Relaxed surfaces of FePd2Au2 (I4/mmm)

Miller indices refer to the conventional cell with roughly a = 2.8 Å, c = 19.6 Å. A slab's termination, or an adsorbate's site, needn't be the most stable one. Unless it was free, the lattice is the bulk crystal's, which may come from another functional.

A (001) slab (4 Au, 2 Fe and 4 Pd atoms), relaxed in RPBE:
10
Lattice="2.9295 0 0 0 2.9295 0 0 0 31.2271" pbc="T T F"
Au 1.465 1.465 7.172
Pd 0 0 9.21
Fe 1.465 1.465 10.844
Pd 0 0 12.488
Au 1.465 1.465 14.546
Au 0 0 16.681
Pd 1.465 1.465 18.739
Fe 0 0 20.383
Pd 1.465 1.465 22.017
Au 0 0 24.055

A (001) slab with H added as an adsorbate (20 Au, 10 Fe, 1 H and 20 Pd atoms), relaxed in RPBE with the first 25 atoms held:
51
Lattice="2.9295 5.859 0 -5.859 2.9295 0 0 0 31.2271" pbc="T T F"
Au -1.465 1.465 5.922
Au -4.394 4.394 5.922
Au -1.465 4.394 5.922
Au 1.465 4.394 5.922
Au -1.465 7.324 5.922
Pd 0 0 7.96
Pd -2.929 2.929 7.96
Pd 0 2.929 7.96
Pd -2.929 5.859 7.96
Pd 0 5.859 7.96
Fe -1.465 1.465 9.594
Fe -4.394 4.394 9.594
Fe -1.465 4.394 9.594
Fe 1.465 4.394 9.594
Fe -1.465 7.324 9.594
Pd 0 0 11.238
Pd -2.929 2.929 11.238
Pd 0 2.929 11.238
Pd -2.929 5.859 11.238
Pd 0 5.859 11.238
Au -1.465 1.465 13.296
Au -4.394 4.394 13.296
Au -1.465 4.394 13.296
Au 1.465 4.394 13.296
Au -1.465 7.324 13.296
Au -2.929 2.929 15.436
Au 0 2.929 15.431
Au -2.929 5.859 15.436
Au 0.002 5.86 15.432
Au 2.927 5.858 15.432
Pd -1.467 1.462 17.497
Pd -4.401 4.396 17.486
Pd -1.458 4.392 17.486
Pd 1.467 4.397 17.497
Pd -1.465 7.324 17.492
Fe -5.847 2.927 19.14
Fe -2.93 2.941 19.127
Fe 0 2.929 19.147
Fe -2.929 5.847 19.127
Fe -0.012 5.861 19.14
Pd -1.471 1.474 20.762
Pd -4.39 4.393 20.786
Pd -1.469 4.396 20.786
Pd 1.471 4.385 20.762
Pd -1.465 7.324 20.777
Au 0 2.929 22.802
Au 0.018 5.867 22.798
Au 2.911 5.851 22.798
Au -2.935 2.859 22.89
Au -2.924 5.93 22.89
H -2.929 4.394 23.738

A (001) slab with O added as an adsorbate (20 Au, 10 Fe, 1 O and 20 Pd atoms, net moment 0.3 μB), relaxed in RPBE with the first 25 atoms held:
51
Lattice="2.9295 5.859 0 -5.859 2.9295 0 0 0 31.2271" pbc="T T F"
Au -1.465 1.465 5.922
Au -4.394 4.394 5.922
Au -1.465 4.394 5.922
Au 1.465 4.394 5.922
Au -1.465 7.324 5.922
Pd 0 0 7.96
Pd -2.929 2.929 7.96
Pd 0 2.929 7.96
Pd -2.929 5.859 7.96
Pd 0 5.859 7.96
Fe -1.465 1.465 9.594
Fe -4.394 4.394 9.594
Fe -1.465 4.394 9.594
Fe 1.465 4.394 9.594
Fe -1.465 7.324 9.594
Pd 0 0 11.238
Pd -2.929 2.929 11.238
Pd 0 2.929 11.238
Pd -2.929 5.859 11.238
Pd 0 5.859 11.238
Au -1.465 1.465 13.296
Au -4.394 4.394 13.296
Au -1.465 4.394 13.296
Au 1.465 4.394 13.296
Au -1.465 7.324 13.296
Au -2.929 2.929 15.437
Au 0 2.932 15.442
Au -2.928 5.859 15.44
Au -0.001 5.859 15.44
Au -2.93 8.786 15.442
Pd -1.47 1.468 17.493
Pd -4.389 4.391 17.493
Pd -1.463 4.399 17.511
Pd 1.465 4.394 17.51
Pd -1.466 7.319 17.511
Fe 0.003 0.014 19.135
Fe -0.003 2.916 19.135
Fe -2.929 2.929 19.168
Fe -2.947 5.853 19.154
Fe 0.017 5.865 19.154
Pd -1.451 1.459 20.788
Pd -4.408 4.4 20.788
Pd -1.434 4.382 20.768
Pd 1.465 4.394 20.796
Pd -1.495 7.336 20.768
Au -2.929 2.929 22.772
Au -2.899 5.84 22.783
Au -0.03 5.878 22.783
Au 0.017 3.082 22.954
Au -2.947 8.636 22.954
O 0 1.465 24.193

A (001) slab (20 Au, 10 Fe and 20 Pd atoms), relaxed in RPBE with the first 25 atoms held:
50
Lattice="2.9295 5.859 0 -5.859 2.9295 0 0 0 31.2271" pbc="T T F"
Au -1.465 1.465 5.922
Au -4.394 4.394 5.922
Au -1.465 4.394 5.922
Au 1.465 4.394 5.922
Au -1.465 7.324 5.922
Pd 0 0 7.96
Pd -2.929 2.929 7.96
Pd 0 2.929 7.96
Pd -2.929 5.859 7.96
Pd 0 5.859 7.96
Fe -1.465 1.465 9.594
Fe -4.394 4.394 9.594
Fe -1.465 4.394 9.594
Fe 1.465 4.394 9.594
Fe -1.465 7.324 9.594
Pd 0 0 11.238
Pd -2.929 2.929 11.238
Pd 0 2.929 11.238
Pd -2.929 5.859 11.238
Pd 0 5.859 11.238
Au -1.465 1.465 13.296
Au -4.394 4.394 13.296
Au -1.465 4.394 13.296
Au 1.465 4.394 13.296
Au -1.465 7.324 13.296
Au 0 0 15.442
Au -2.929 2.929 15.442
Au 0 2.929 15.442
Au -2.929 5.859 15.442
Au 0 5.859 15.442
Pd -1.465 1.464 17.506
Pd -4.394 4.393 17.507
Pd -1.465 4.394 17.505
Pd 1.465 4.394 17.505
Pd -1.464 7.324 17.507
Fe 0 2.93 19.149
Fe -2.93 5.859 19.149
Fe 0 5.858 19.149
Fe -2.929 2.93 19.151
Fe 2.929 5.858 19.151
Pd -1.465 1.464 20.782
Pd -4.394 4.394 20.783
Pd -1.464 4.396 20.784
Pd 1.464 4.392 20.784
Pd -1.465 7.323 20.783
Au -2.928 2.929 22.821
Au 0 2.927 22.824
Au -2.93 5.859 22.823
Au 0 5.861 22.824
Au 2.928 5.859 22.821
